Relaxed structures: amorphous As23Sb19Se58

A learned potential made each cell by melting and quenching, and DFT then relaxed it at 0 K.

A cell of the glass, with its volume free (As23Sb19Se58), relaxed in r2SCAN+rVV10:
100
Lattice="14.4169 0 0 0 14.4169 0 0 0 14.4169" pbc="T T T"
Se 12.83 5.92 0.044
Se 10.563 12.49 0.093
As 6.678 10.848 0.42
As 2.831 9.436 0.596
Se 13.472 2.302 0.67
As 1.703 12.821 0.691
Se 6.866 13.211 0.822
Se 4.391 2.565 0.878
As 14.012 7.866 0.881
Se 8.158 7.805 1.18
Se 12.199 9.391 1.401
As 11.929 0.865 1.824
As 8.637 10.126 1.821
Se 10.218 4.212 1.942
Sb 12.817 4.357 2.152
Se 6.216 5.077 2.253
Se 4.324 9.405 2.456
Se 13.516 13.564 2.482
Se 3.018 13.756 2.479
Sb 3.787 5.901 2.748
As 6.896 7.249 3.123
Se 0.024 7.167 3.167
Se 0.838 10.955 3.227
Sb 0.979 0.761 3.347
Se 8.229 1.687 3.368
Sb 13.205 9.473 3.816
Se 2.782 3.745 3.894
Se 7.339 10.418 3.855
Se 11.983 1.815 4.07
As 9.954 3.196 4.109
Se 10.362 8.102 4.248
Sb 2.432 9.196 4.348
As 8.811 6.241 4.385
Se 4.619 1.275 4.507
Se 10.89 11.786 4.863
Se 6.024 13.789 4.852
Se 4.435 6.785 5.151
As 8.127 0.35 5.389
Sb 5.844 3.325 5.612
Se 12.071 5.61 5.553
Sb 9.171 9.967 5.647
Se 3.728 11.078 5.605
Se 0.678 14.142 5.782
Sb 2.568 5.169 6.121
Se 8.001 6.463 6.621
As 12.157 3.544 6.747
Se 0.339 9.34 6.715
Se 7.472 1.931 7.083
As 11.834 12.279 7.11
Se 11.625 0.267 7.254
Sb 1.808 11.632 7.288
As 1.966 1.063 7.4
Sb 10.538 6.629 7.499
Se 6.203 10.544 7.521
Se 4.181 3.813 7.605
Se 14.392 3.72 7.746
Se 3.871 13.91 7.737
As 4.463 8.916 7.81
Se 10.78 4.282 8.607
Se 9.931 11.812 8.56
Se 2.252 6.682 8.876
Sb 9.758 14.408 9.103
Sb 0.548 8.788 9.298
Se 3.104 10.395 9.304
Se 0.83 0.287 9.381
Se 5.834 7.696 9.446
As 7.373 9.546 9.399
Sb 13.421 2.208 9.652
Se 13.025 7.069 9.752
Se 13.719 11.112 9.76
Se 6.768 12.983 10.21
Se 9.477 7.141 10.338
As 11.341 8.706 10.338
Sb 4.429 14.104 10.321
Se 5.566 2.024 10.458
As 2.962 5.893 10.997
As 6.126 10.84 11.148
Se 11.105 0.265 11.249
Sb 1.094 11.603 11.629
Sb 8.93 2.607 11.695
Se 0.404 3.059 11.702
As 3.418 8.264 11.667
As 3.619 2.621 11.826
Se 7.428 4.773 12.134
As 0.748 5.413 12.145
Se 1.083 8.918 12.154
Sb 11.466 11.669 12.196
Se 11.073 3.958 12.35
Se 11.693 9.012 12.686
Sb 9.589 6.022 12.755
Se 7.904 10.442 12.758
Se 13.703 12.298 13.33
Sb 8.532 13.671 13.303
Se 1.736 0.276 13.545
As 4.055 0.877 13.581
As 4.32 4.292 13.612
Se 4.372 7.991 13.867
Se 3.452 11.557 13.949
Se 8.513 1.713 14.085
Se 1.935 4.76 14.145

A cell of the glass, with its volume free (As23Sb19Se58), relaxed in r2SCAN+rVV10:
100
Lattice="14.3713 0 0 0 14.3713 0 0 0 14.3713" pbc="T T T"
Se 0.177 3.972 0.545
Se 4.726 13.315 0.505
Se 8.067 1.804 0.612
Sb 12.06 3.172 0.558
Se 11.744 5.919 0.583
As 1.351 1.836 0.778
As 10.769 10.46 0.888
Se 2.441 9.092 1.004
Se 13.652 0.675 1.207
As 7.081 6.202 1.39
Se 12.886 11.573 1.389
Se 6.161 4.075 2.049
Sb 0.48 7.59 2.043
Se 9.051 11.627 2.123
As 4.335 11.804 2.309
Se 2.049 12.675 2.538
Sb 3.611 4.176 2.843
Se 9.005 6.269 2.919
As 13.832 10.027 2.961
Se 11.575 2.685 3.142
As 9.229 2.996 3.412
Se 4.17 1.699 3.597
Sb 10.381 13.399 3.598
Se 2.169 7.268 3.944
Se 6.04 8.205 3.864
Se 8.411 0.69 3.968
Se 0.56 3.523 4.021
Se 12.833 6.288 4.018
Se 11.792 9.87 4.128
Se 5.588 12.827 4.105
As 1.29 11.238 4.284
As 7.367 6.31 4.702
As 5.627 2.853 5.137
Se 4.133 4.783 5.305
As 0.06 13.147 5.334
As 4.519 11.179 5.532
Se 9.527 11.904 5.549
Sb 0.557 5.839 5.566
As 12.032 7.968 5.557
Se 9.59 3.818 5.706
As 14.108 2.418 5.903
As 6.312 9.508 5.856
Se 8.699 7.508 6.303
Se 11.571 0.537 6.364
Se 2.12 13.579 6.488
Se 14.106 8.332 6.741
Sb 9.201 1.556 6.971
Se 13.336 11.829 7.042
Se 5.203 1.484 7.146
Sb 2.195 1.849 7.142
Se 13.116 4.049 7.187
Se 4.728 8.272 7.23
As 11.081 12.726 7.217
Se 5.362 12.11 7.589
Se 6.286 5.001 8.105
Se 2.338 4.667 8.238
Sb 8.795 5.881 8.33
Se 1.99 10.255 8.594
Sb 12.546 7.368 8.789
As 6.477 2.726 8.926
Se 10.21 2.883 9.019
Sb 4.54 10.141 9.086
Se 8.435 13.807 9.235
Se 1.02 1.343 9.325
Se 8.51 8.214 9.598
As 9.928 12.047 9.732
Se 12.32 9.759 9.838
Sb 0.302 3.868 9.894
Sb 1.584 12.465 9.956
Se 0.209 6.778 10.138
Se 11.748 13.536 10.319
Sb 3.79 5.134 10.409
Se 4.642 2.65 10.494
Sb 10.052 1.106 10.923
Se 3.984 12.7 11.005
Se 10.925 6.037 11.24
As 14.305 9.31 11.225
As 9.959 8.236 11.52
Se 2.961 8.735 11.701
Se 12.631 2.295 11.755
Se 6.807 0.446 11.951
Se 1.923 4.394 11.989
Se 8.993 11.377 12.026
Sb 5.611 8.086 12.144
Se 0.353 11.61 12.125
Se 7.113 4.516 12.189
As 12.869 6.21 12.839
Sb 13.557 0.14 12.908
Se 1.704 0.95 12.942
As 11.095 11.79 13.107
Sb 3.524 11.38 13.235
Se 13.155 8.569 13.296
Sb 6.035 2.438 13.441
Se 8.372 7.728 13.403
As 2.352 7.429 13.65
Se 5.86 10.216 13.576
Se 4.501 6.297 13.753
As 8.608 5.363 13.885
Se 10.605 13.972 14
Sb 7.907 13.717 14.087

A cell of the glass, with its volume free (As23Sb19Se58), relaxed in r2SCAN+rVV10:
100
Lattice="14.4242 0 0 0 14.4242 0 0 0 14.4242" pbc="T T T"
As 9.689 3.872 0.026
Se 12.283 0.563 0.111
Se 5.154 7.914 0.051
As 1.669 10.188 0.135
Se 7.616 10.436 0.099
Sb 9.779 11.867 0.066
Sb 13.367 2.837 0.764
Se 5.232 0.835 1.079
Se 7.847 4.867 1.259
As 1.898 6.98 1.399
Se 3.041 3.368 1.506
Se 0.376 8.81 1.657
Se 2.722 11.672 1.718
Sb 10.761 7.917 1.803
Se 11.12 3.622 1.943
Se 11.058 10.532 1.927
As 5.712 13.051 1.952
As 3.12 1.053 2.23
Se 0.193 5.535 2.285
As 5.558 7.484 2.427
Se 8.005 13.432 2.575
Se 8.546 7.788 3.144
As 8.033 10.132 3.116
Se 14.361 2.191 3.16
Se 0.002 13.124 3.23
Se 5.609 9.72 3.321
As 1.601 3.913 3.383
Se 3.3 7.002 3.382
As 1.422 11.223 3.698
Se 12.178 7.208 3.903
Se 3.928 1.416 4.48
Sb 12.37 12.916 4.884
Se 12.98 10.416 5.012
Se 11.349 2.5 5.244
Se 6.745 3.058 5.181
Sb 7.349 13.097 5.186
Se 3.052 12.127 5.257
Se 8.778 10.911 5.42
As 12.97 4.274 5.61
Sb 2.028 0.054 5.656
Sb 8.639 4.843 5.734
As 10.726 7.45 5.802
Se 0.476 7.217 5.867
Sb 4.792 5.059 5.993
Se 9.149 0.25 6.053
Se 6.797 6.717 6.082
Sb 2.5 8.836 6.171
Se 13.42 13.716 7.14
Se 11.782 5.74 7.2
Sb 11.901 9.508 7.153
Se 14.066 3.153 7.456
Sb 12.041 1.505 7.594
As 6.748 2.452 7.597
Se 3.554 0.234 7.746
Se 5.3 9.85 7.713
Se 3.339 6.807 7.756
As 14.069 8.059 7.994
Se 1.145 9.994 8.015
Se 8.668 3.821 8.122
Se 4.934 3.909 8.29
Sb 7.934 10.446 8.299
Se 6.718 12.827 8.257
Se 10.365 12.183 8.682
Sb 8.816 14.294 8.789
As 5.238 7.767 8.946
As 1.695 0.683 9.217
Se 9.319 7.615 9.329
Se 13.307 10.945 10.286
Sb 4.782 11.048 10.49
Se 2.798 2.254 10.631
Se 13.097 1.487 10.65
Se 14.376 5.03 10.743
Se 1.923 13.18 10.748
Se 10.809 4.385 10.757
Se 4.018 8.611 10.877
As 11.425 12.412 10.891
Se 6.731 2.232 11.049
Se 7.346 10.519 10.974
Sb 7.641 7.769 11.21
Sb 11.36 6.884 11.324
Se 8.527 13.706 11.612
Se 4.554 5.164 11.69
As 8.981 1.583 11.843
As 12.804 3.54 11.848
As 6.888 4.534 11.833
Se 0.938 8.3 11.797
Se 10.386 10.671 12.177
Sb 3.384 0.292 12.289
Sb 13.138 9.533 12.48
Sb 13.847 14.108 12.593
As 0.453 6.161 12.829
Se 9.468 7.423 13.063
Se 4.296 11.566 13.176
Se 12.649 6.27 13.705
Se 1.384 0.691 13.932
As 6.36 12.469 14.02
As 4.379 5.616 14.065
Se 14.074 11.449 14.088
Se 8.668 1.674 14.233
As 6.231 3.895 14.191

A cell of the glass, with its volume free (As23Sb19Se58), relaxed in r2SCAN+rVV10:
100
Lattice="14.3644 0 0 0 14.3644 0 0 0 14.3644" pbc="T T T"
Se 3.604 3.182 0.057
Se 1.158 6.252 0.12
Se 6.979 11.607 0.189
Se 4.775 7.604 0.419
As 8.454 9.825 0.65
As 7.759 3.028 0.801
Se 5.967 0.546 0.969
As 8.797 13.243 1.212
As 4.027 13.456 1.236
Se 6.931 5.218 1.311
Se 12.515 8.616 1.339
Se 10.25 11.321 1.344
Se 0.17 2.842 1.354
Se 1.166 11.607 1.611
Sb 2.168 4.49 1.775
Se 11.118 0.066 2.083
Sb 0.494 7.782 2.182
As 0.58 13.86 2.186
Se 10.041 6.506 2.811
As 2.814 0.47 2.891
Se 7.513 9.156 2.862
Se 8.455 2.596 3.063
Se 13.812 5.73 3.373
As 11.311 8.46 3.395
Sb 5.811 11.135 3.363
Sb 6.564 0.862 3.568
Se 8.134 13.095 3.593
Se 3.761 9.356 3.998
Se 12.341 12.177 4.274
Se 4.645 5.735 4.469
As 0.099 13.214 4.544
Se 3.556 13.294 4.61
As 8.519 6.539 4.698
As 5.48 7.99 4.931
As 12.71 7.1 4.965
Se 14.362 8.852 5.126
As 8.866 10.358 5.166
As 13.63 1.116 5.252
Se 1.479 2.08 5.534
Se 6.606 10.78 5.881
Se 9.543 4.806 6.053
Se 8.299 1.23 6.201
Se 9.359 8.225 6.24
Sb 12.621 10.498 6.276
Sb 7.26 3.623 6.486
Se 1.732 6.435 6.62
As 3.941 5.649 6.8
Sb 2.617 0.051 6.862
Sb 2.503 9.292 7.014
Se 9.858 11.833 7.08
Se 13.129 4.244 7.185
Se 4.723 1.588 7.275
Se 0.365 11.59 7.333
Se 4.957 7.841 7.383
Se 13.094 0.311 7.466
Se 3.952 11.585 7.566
Sb 6.559 14.081 7.598
Sb 11.567 2.359 8.049
Sb 1.176 3.962 8.223
Se 7.633 4.167 9.015
Se 12.619 8.515 9.191
As 9.771 11.218 9.371
Se 8.259 0.291 9.547
Se 1.204 1.596 9.558
Se 1.993 8.807 9.584
As 10.341 8.782 9.699
Sb 0.003 10.622 9.828
Se 7.348 10.944 9.869
As 5.973 2.693 9.991
Se 12.169 12.255 10.003
Se 4.075 4.217 10.164
Sb 12.358 5.308 10.21
Sb 3.94 11.215 10.154
Se 0.556 5.397 10.39
Se 5.023 13.645 10.481
Se 12.187 2.648 10.577
Se 1.753 12.642 10.579
As 2.969 2.215 11.033
Se 5.379 7.832 11.003
As 7.252 13.034 11.111
Se 8.797 6.096 11.4
Sb 9.206 2.554 11.798
Se 10.336 9.275 12.063
Se 6.62 2.685 12.348
As 2.098 3.931 12.645
As 7.103 7.45 12.647
Sb 12.063 11.84 12.624
Se 12.343 5.954 12.749
Sb 3.316 8.125 12.685
Se 14.074 10.067 12.672
Se 9.824 0.122 12.756
Se 13.711 13.815 13.025
As 10.247 7.018 13.087
Se 3.688 10.64 13.327
Se 0.018 2.882 13.364
Sb 1.439 12.096 13.361
As 5.707 5.67 13.651
Se 2.815 14.336 13.743
Se 9.938 3.617 14.193
Sb 11.667 1.191 14.308

A cell of the glass, with its volume free (As23Sb19Se58), relaxed in r2SCAN+rVV10:
100
Lattice="14.3306 0 0 0 14.3306 0 0 0 14.3306" pbc="T T T"
Sb 7.622 11.802 0.38
Se 3.523 7.282 0.51
As 11.527 13.293 0.62
Se 8.524 6.869 0.746
Se 3.054 10.796 0.684
Sb 4.19 1.37 0.848
Se 6.367 2.738 0.912
As 1.272 6.931 1.249
As 11.756 10.52 1.152
Se 12.223 8.105 1.367
Se 13.592 13.884 1.522
Se 9.726 0.242 1.734
Se 9.386 10.534 1.924
As 10.273 5.776 2.002
Sb 0.537 10.933 2.166
Sb 11.437 2.575 2.34
Se 6.121 12.739 2.262
Se 9.122 3.697 2.616
As 7.773 7.897 2.799
Se 6.218 6.066 3.006
Se 3.062 5.31 3.054
Se 1.135 2.213 3.203
Se 1.23 8.475 3.212
Se 4.73 9.46 3.634
Se 2.139 12.372 3.682
Se 12.598 4.632 3.871
Sb 12.89 8.192 3.895
Se 9.782 7.095 3.973
Sb 10.457 13.346 3.998
Se 12.818 10.755 4.099
Se 4.943 2.224 4.272
Sb 7.001 11.535 4.385
Se 11.521 1.325 4.599
As 1.66 4.155 4.558
Sb 4.84 7.02 4.962
As 3.405 10.793 5.1
Sb 0.359 0.777 5.189
Se 8.294 13.71 5.364
Sb 7.093 2.449 5.797
Se 5.03 12.405 5.839
As 3.499 3.105 5.962
Se 7.089 8.138 6.012
Sb 11.645 3.979 6.166
As 8.183 6.093 6.613
Se 2.547 1.008 6.661
Se 0.814 8.724 6.695
Se 6.112 4.774 6.785
Se 10.616 10.152 6.761
Se 12.27 13.64 6.864
Se 14.016 2.794 6.955
Se 11.957 6.364 7.204
Sb 13.03 11.132 7.172
Se 6.025 0.998 7.776
Sb 2.927 9.681 8.045
Se 9.156 2.67 8.087
Se 1.941 5.617 8.124
Se 2.014 12.153 8.078
Sb 10.16 14.251 8.407
As 0.358 7.369 8.657
Se 7.564 10.518 8.735
Se 8.659 6.899 8.877
Sb 14.032 0.905 8.986
As 9.875 9.775 9.04
As 10.774 5.69 9.219
As 7.372 2.022 9.485
Se 4.939 7.104 9.659
Se 13.027 11.274 9.822
Se 11.707 1.405 9.915
Se 4.144 3.574 9.923
Sb 6.379 4.943 9.933
As 10.766 11.882 9.992
Sb 3.404 13.141 10.097
Se 1.717 8.737 10.161
As 3.051 5.689 10.27
Se 13.61 5.416 10.64
Se 4.483 10.81 10.62
Se 8.161 14.202 10.633
Se 0.826 2.643 10.674
As 11.943 7.18 10.844
As 6.853 11.097 10.965
Se 1.409 12.574 11.678
As 6.957 8.865 12.076
As 12.31 4.05 12.167
Se 9.337 8.97 12.179
As 10.098 11.287 12.368
Se 6.476 5.315 12.574
Se 9.051 2.882 12.672
Se 10.931 5.98 12.693
Se 11.484 0.16 12.808
As 9.058 0.506 12.84
As 6.601 2.962 12.859
Se 12.171 10.395 13.061
Sb 0.679 1.907 13.209
Se 4.812 13.942 13.215
As 2.82 9.01 13.304
Se 0.532 8.494 13.737
Se 2.895 3.134 13.794
Sb 2.457 13.142 13.979
Se 13.738 4.028 14.101
Se 6.252 9.594 14.255

A cell of the glass, with its volume free (As23Sb19Se58), relaxed in r2SCAN+rVV10:
100
Lattice="14.3298 0 0 0 14.3298 0 0 0 14.3298" pbc="T T T"
Se 9.748 5.098 0.095
Sb 12.548 5.799 0.112
Se 3.464 13.534 0.117
Se 6.618 7.158 0.238
Se 2.347 9.939 0.173
Se 2.491 3.355 0.289
As 0.567 11.609 0.322
As 5.094 5.339 0.355
As 4.362 11.285 0.403
Se 9.317 9 0.563
Se 0.919 6.665 0.743
Se 13.043 10.169 0.688
Se 12.977 3.379 0.992
As 6.753 3.523 1.074
As 8.594 6.779 1.688
Sb 8.548 14.319 1.663
Se 10.469 12.579 1.836
Se 13.845 0.23 1.913
Se 5.076 2.182 2.147
Sb 1.395 4.64 2.451
Se 12.053 6.621 2.54
As 1.059 12.765 2.496
Sb 14.14 8.207 2.564
Sb 8.51 10.28 2.653
Se 3.794 5.862 2.802
Se 4.384 10.957 2.824
Se 10.572 1.777 2.899
Se 7.625 4.523 3.054
Sb 11.94 13.911 3.64
As 5.59 12.893 3.72
Se 7.197 8.138 3.781
Se 10.751 9.638 3.859
Se 14.034 11.459 4.039
Sb 5.103 3.637 4.319
Se 0.695 6.524 4.69
Se 3.463 13.432 4.714
Se 2.492 2.864 4.775
Sb 3.064 7.419 4.868
As 9.308 2.016 5.011
As 11.132 3.77 5.167
Sb 9.177 7.214 5.21
Se 13.089 2.355 5.344
Se 6.769 11.56 5.409
Se 6.145 1.316 5.472
As 0.723 12.606 5.955
Se 9.968 14.315 6.098
Se 12.883 8.848 6.292
Sb 10.832 10.498 6.321
Se 7.48 5.532 6.42
As 4.071 0.689 6.452
Se 3.972 6.001 6.833
Se 1.856 10.723 6.942
Se 8.779 9.036 7.006
As 7.143 13.359 7.006
Sb 2.669 3.784 7.236
Se 11.076 4.686 7.432
Se 13.075 12.758 7.408
As 13.424 2.591 7.74
Se 0.258 4.696 7.68
Se 1.051 1.139 7.876
Se 4.856 13.274 8.009
As 8 2.277 8.082
As 14.259 9.768 8.097
As 8.807 4.71 8.242
Se 5.096 9.615 8.331
Se 1.438 7.886 8.525
Se 8.082 12.07 8.839
Se 5.813 2.77 9.046
Sb 10.191 13.62 9.036
As 0.123 13.691 9.242
As 9.894 7.676 9.457
Sb 6.039 7.498 9.565
Se 11.426 9.509 9.568
Se 9.299 1.588 9.992
As 0.031 6.787 10.196
Sb 3.415 9.944 10.263
Sb 5.539 0.461 10.391
Se 3.37 4.371 10.423
Se 12.87 0.727 10.474
Se 8.082 8.737 10.687
Se 2.933 0.581 10.83
Se 7.695 4.83 11.235
Se 10.958 6.408 11.332
Se 13.531 11.547 11.431
Se 4.895 11.819 11.521
Se 4.485 7.984 11.615
Se 10.011 12.524 11.624
Se 14.173 4.03 11.657
As 1.683 5.569 11.726
Se 0.097 8.322 12.047
As 2.834 12.898 12.148
Sb 5.37 4.159 12.209
Sb 12.073 9.466 12.175
Sb 12.287 13.501 12.547
As 8.154 14.052 12.531
As 8.89 6.533 12.595
Se 5.64 1.739 12.878
Sb 0.356 2.367 13.622
Se 9.466 1.221 13.871
Se 7.376 12.619 14.268
